Relaxed point defects in Ga4SbAs3 (P-43m)

Each is one defect in a periodic cell, named by the atoms that it adds and removes. Nearby atoms may have rearranged, and its site needn't be the most stable one. Unless it was free, the lattice is the bulk crystal's, which may come from another functional.

One Sb vacancy (As36Ga48Sb11, charge +3), relaxed in r2SCAN+rVV10:
95
Lattice="5.7641 11.5282 5.7641 5.7641 5.7641 -11.5282 -5.7641 11.5282 -5.7641" pbc="T T T"
As 0.044 14.416 -14.404
Ga 1.489 15.818 -12.968
As 2.881 8.648 -11.483
Sb 0.009 11.536 -11.512
As -2.872 14.419 -11.529
As 2.888 14.405 -11.516
Sb 0.004 17.288 -11.493
As 2.881 20.17 -11.519
Sb 5.766 23.033 -11.522
Ga 4.286 10.089 -10.051
Ga 1.495 13.031 -10.024
Ga -1.491 15.799 -10.026
Ga 4.268 15.817 -10.032
Ga 1.495 18.793 -10.021
Ga 4.268 21.568 -10.032
Ga 7.245 24.509 -10.045
As 8.634 17.252 -8.656
As 2.889 5.806 -8.644
As 5.723 8.643 -8.648
As 0 8.655 -8.635
As 2.886 11.528 -8.642
As -2.879 11.571 -8.637
As 0.009 14.422 -8.634
As 5.757 14.41 -8.648
As 2.882 17.295 -8.64
As 0.004 20.178 -8.646
As 5.758 20.172 -8.64
As 2.884 23.054 -8.647
Ga 1.508 10.035 -7.259
Ga 4.271 13.031 -7.252
Ga 4.259 18.794 -7.256
Ga 1.489 21.569 -7.263
Ga 7.241 21.576 -7.27
Ga 4.256 24.536 -7.253
Ga 4.29 7.247 -7.204
Ga 7.276 10.043 -7.248
Ga -1.436 13.014 -7.242
Ga 1.5 15.817 -7.242
Ga 7.199 15.821 -7.247
Sb 0.016 5.772 -5.753
As 2.895 8.656 -5.758
Sb 0.037 11.523 -5.762
Sb 5.765 11.528 -5.781
As -2.882 14.409 -5.806
As 2.884 14.413 -5.76
As 8.642 14.414 -5.808
Sb -0.014 17.293 -5.761
Sb 5.733 17.299 -5.757
As 2.871 20.178 -5.763
As -2.875 8.648 -5.719
Ga 1.509 7.266 -4.272
Ga -1.436 10.051 -4.279
Ga 4.287 10.052 -4.267
Ga 1.508 13.028 -4.271
Ga 7.247 13.009 -4.264
Ga -1.482 15.808 -4.254
Ga 4.262 15.804 -4.272
Ga 1.5 18.777 -4.277
Ga 7.208 18.775 -4.28
Ga 4.268 21.553 -4.285
Ga -4.073 13.21 -4.076
Ga 9.853 15.618 -4.094
As 0.048 2.883 -2.883
As -2.869 5.765 -2.87
As 2.892 5.765 -2.881
As 0.016 8.641 -2.879
As -2.863 11.487 -2.867
As 2.889 11.531 -2.884
As 0.01 14.406 -2.883
As 5.763 14.412 -2.892
As 2.878 17.29 -2.876
As -0.046 20.181 -2.881
Ga 1.672 21.382 -1.672
Ga 1.482 4.326 -1.482
Ga -1.49 7.277 -1.494
Ga 4.281 7.266 -1.494
Ga 1.5 10.051 -1.497
Ga 4.271 13.029 -1.504
Ga -1.467 13.051 -1.47
Ga 1.493 15.805 -1.493
Ga 7.241 15.788 -1.496
Ga -1.48 18.743 -1.479
Ga 4.277 18.772 -1.508
Sb 0.005 5.799 0.002
As 2.882 8.645 -0.006
Sb 0.005 11.516 0.003
Sb 5.767 11.535 -0.027
As 2.887 14.409 -0.004
Ga 4.279 10.057 1.439
Ga 7.249 13.01 1.443
Ga 1.497 7.28 1.496
Ga 1.473 13.052 1.474
Ga 4.26 15.81 1.477
As 2.876 5.764 2.875
Ga 4.071 13.217 4.07

Ga in place of one As atom (As35Ga49Sb12, charge -2), relaxed in r2SCAN+rVV10:
96
Lattice="5.7641 11.5282 5.7641 5.7641 5.7641 -11.5282 -5.7641 11.5282 -5.7641" pbc="T T T"
Ga 1.457 18.847 -15.752
As 2.879 11.532 -14.402
As 2.887 23.064 -14.391
Ga 1.485 15.827 -13.02
Ga 4.24 18.78 -13.02
As 2.89 8.665 -11.528
Sb 0.017 11.529 -11.53
Sb 5.729 11.519 -11.521
As 2.874 14.415 -11.532
Sb -0.04 17.292 -11.538
Sb 5.759 17.295 -11.531
As 2.872 20.196 -11.527
Sb 5.747 23.059 -11.525
Ga 1.482 18.778 -10.07
Ga 4.313 9.985 -9.971
Ga 1.499 13.029 -10.026
Ga -1.477 15.808 -10.026
Ga 4.272 15.802 -10.039
Ga 7.247 18.778 -10.032
Ga 4.261 21.548 -10.04
As 2.883 11.536 -8.661
As 0.007 14.404 -8.653
As 2.88 5.743 -8.614
As 0.018 8.64 -8.646
Ga 5.764 8.632 -8.647
As -2.862 11.526 -8.646
As 5.764 14.403 -8.644
As 2.878 17.293 -8.65
As 5.764 20.18 -8.646
As 2.884 23.062 -8.649
As 5.762 25.936 -8.648
Ga 4.301 7.319 -7.31
Ga 7.207 9.987 -7.324
Ga -1.471 13.033 -7.26
Ga 1.49 15.799 -7.262
Ga 7.253 15.8 -7.255
Ga 4.28 18.78 -7.261
Ga 7.262 21.547 -7.255
Ga 1.489 21.571 -7.262
Ga 1.519 10.045 -7.246
Ga 4.278 12.999 -7.244
Ga 10.045 18.776 -7.226
Ga 4.273 24.55 -7.247
As 2.879 2.884 -5.752
As -2.874 8.646 -5.77
Sb -5.723 11.523 -5.758
Sb -0.003 11.518 -5.77
Sb 5.797 11.519 -5.761
As -2.872 14.38 -5.783
As 2.883 14.408 -5.761
As 8.652 14.407 -5.759
Sb -0.001 17.279 -5.77
Sb 5.766 17.289 -5.758
As 2.889 20.171 -5.769
Sb 0.007 5.763 -5.744
As 2.873 8.617 -5.74
Ga -1.483 10.037 -4.262
Ga 4.27 10.046 -4.295
Ga 1.478 13.02 -4.277
Ga 7.23 13.031 -4.27
Ga -1.519 15.806 -4.285
Ga 4.273 15.801 -4.273
Ga 10.037 15.826 -4.282
Ga 1.489 18.774 -4.292
Ga 7.286 18.775 -4.277
Ga 4.288 21.568 -4.279
Ga 1.489 7.27 -4.249
As 0.001 2.877 -2.874
As 2.877 5.759 -2.874
As -0.005 8.642 -2.875
As 5.767 8.646 -2.889
As -2.883 11.513 -2.911
As 2.876 11.524 -2.881
As -0.014 14.409 -2.881
As 5.748 14.41 -2.858
As 2.882 17.29 -2.88
As 0.021 20.17 -2.896
Ga 1.488 4.282 -1.465
Ga -1.481 7.265 -1.484
Ga 4.276 7.26 -1.495
Ga 1.482 10.04 -1.493
Ga 4.259 13.017 -1.488
Ga 1.474 15.808 -1.489
Ga 7.245 15.803 -1.492
Ga -1.49 18.797 -1.514
Ga 4.285 18.782 -1.489
Ga 1.487 21.571 -1.503
As 2.876 8.644 0.001
Sb 5.761 11.525 0.001
As 2.871 14.408 0.007
Ga 1.485 7.233 1.482
Ga 4.272 10.035 1.49
Ga 7.256 13.017 1.495
Ga 4.269 15.806 1.497
Ga 1.489 18.784 1.483
As 2.89 11.525 2.889

Ga in place of one Sb atom (As36Ga49Sb11, charge -2), relaxed in r2SCAN+rVV10:
96
Lattice="5.7641 11.5282 5.7641 5.7641 5.7641 -11.5282 -5.7641 11.5282 -5.7641" pbc="T T T"
Ga 1.35 18.661 -15.94
As 2.854 17.311 -14.436
Ga 1.489 15.803 -13.048
Sb 5.764 11.513 -11.526
As 2.877 14.412 -11.531
Sb 0.002 17.294 -11.54
Sb 5.764 17.304 -11.526
As 2.882 20.178 -11.535
Sb 5.762 23.064 -11.527
Ga 5.765 28.806 -11.525
Ga -1.491 15.812 -10.051
Ga 4.265 10.024 -10.03
Ga 1.482 13.02 -10.044
Ga 4.274 15.804 -10.046
Ga 1.485 18.785 -10.049
Ga 4.272 21.574 -10.041
As 5.779 8.63 -8.663
As 5.743 25.956 -8.668
As 2.879 11.533 -8.642
As -0.004 14.41 -8.649
As 5.765 14.412 -8.645
As 2.885 17.294 -8.647
As 5.771 20.178 -8.648
As 2.882 23.062 -8.64
Ga 4.269 7.267 -7.276
Ga 1.477 10.05 -7.253
Ga 7.235 10.036 -7.272
Ga -1.515 13.031 -7.258
Ga 4.275 13.022 -7.253
Ga 1.484 15.807 -7.261
Ga 7.278 15.802 -7.261
Ga 4.281 18.788 -7.251
Ga 4.292 24.567 -7.261
Ga 1.49 21.575 -7.249
Ga 7.272 21.561 -7.241
As 2.876 8.646 -5.765
Sb -0.016 11.53 -5.76
Sb 5.768 11.528 -5.755
As 2.88 14.413 -5.761
Sb 0.006 17.292 -5.758
Sb 5.777 17.29 -5.762
As 2.889 20.174 -5.759
As 8.668 20.156 -5.776
Sb 5.764 23.049 -5.771
As -2.903 14.393 -5.748
As 8.664 14.428 -5.742
Ga 10.156 15.941 -4.397
Ga 1.481 7.258 -4.279
Ga -1.524 10.039 -4.274
Ga 4.265 10.042 -4.279
Ga 1.477 13.021 -4.278
Ga 7.264 13.039 -4.286
Ga -1.51 15.799 -4.293
Ga 4.279 15.811 -4.273
Ga 1.477 18.802 -4.263
Ga 7.276 18.796 -4.268
Ga 4.268 21.59 -4.264
As 2.883 5.769 -2.884
As -0.006 8.649 -2.884
As 5.765 8.649 -2.881
As 2.879 11.53 -2.877
As -0.009 14.414 -2.88
As 5.768 14.412 -2.873
As -2.878 17.292 -2.876
As 2.887 17.298 -2.881
As 8.659 17.28 -2.891
As 0.02 20.192 -2.863
As 5.761 20.173 -2.886
As 2.871 23.043 -2.868
Ga 1.497 4.261 -1.498
Ga -1.488 7.25 -1.487
Ga 4.274 7.257 -1.488
Ga 1.481 10.042 -1.488
Ga -1.509 13.002 -1.509
Ga 4.277 13.024 -1.482
Ga 1.486 15.812 -1.49
Ga 7.264 15.827 -1.494
Ga -1.496 18.812 -1.495
Ga 4.267 18.803 -1.472
Ga 1.365 21.706 -1.372
As 2.881 8.647 0.002
Sb 5.764 11.526 0.014
As 2.878 14.413 0.008
As 8.64 14.408 -0.001
Sb 5.754 17.285 0.003
As 2.858 20.192 -0.02
Ga 1.483 7.248 1.484
Ga 4.265 10.037 1.514
Ga 1.507 13.001 1.508
Ga 7.259 13.031 1.513
Ga 4.285 15.796 1.507
Ga 1.491 18.81 1.492
As 2.911 11.546 2.912
As 5.75 14.393 2.905
As 2.877 17.293 2.879
Ga 4.413 12.896 4.411
